Relaxed crystal structures

Ag2ZnGeS4 (I-42m), relaxed in r2SCAN+rVV10:
{"group": "I-42m", "cell": {"a": 5.287, "c": 12.086}, "sites": [["Ag", "4d", 0, 0.5, 0.25], ["Zn", "2a", 0, 0, 0], ["Ge", "2b", 0, 0, 0.5], ["S", "8i", 0.259, 0.259, 0.1094]]}
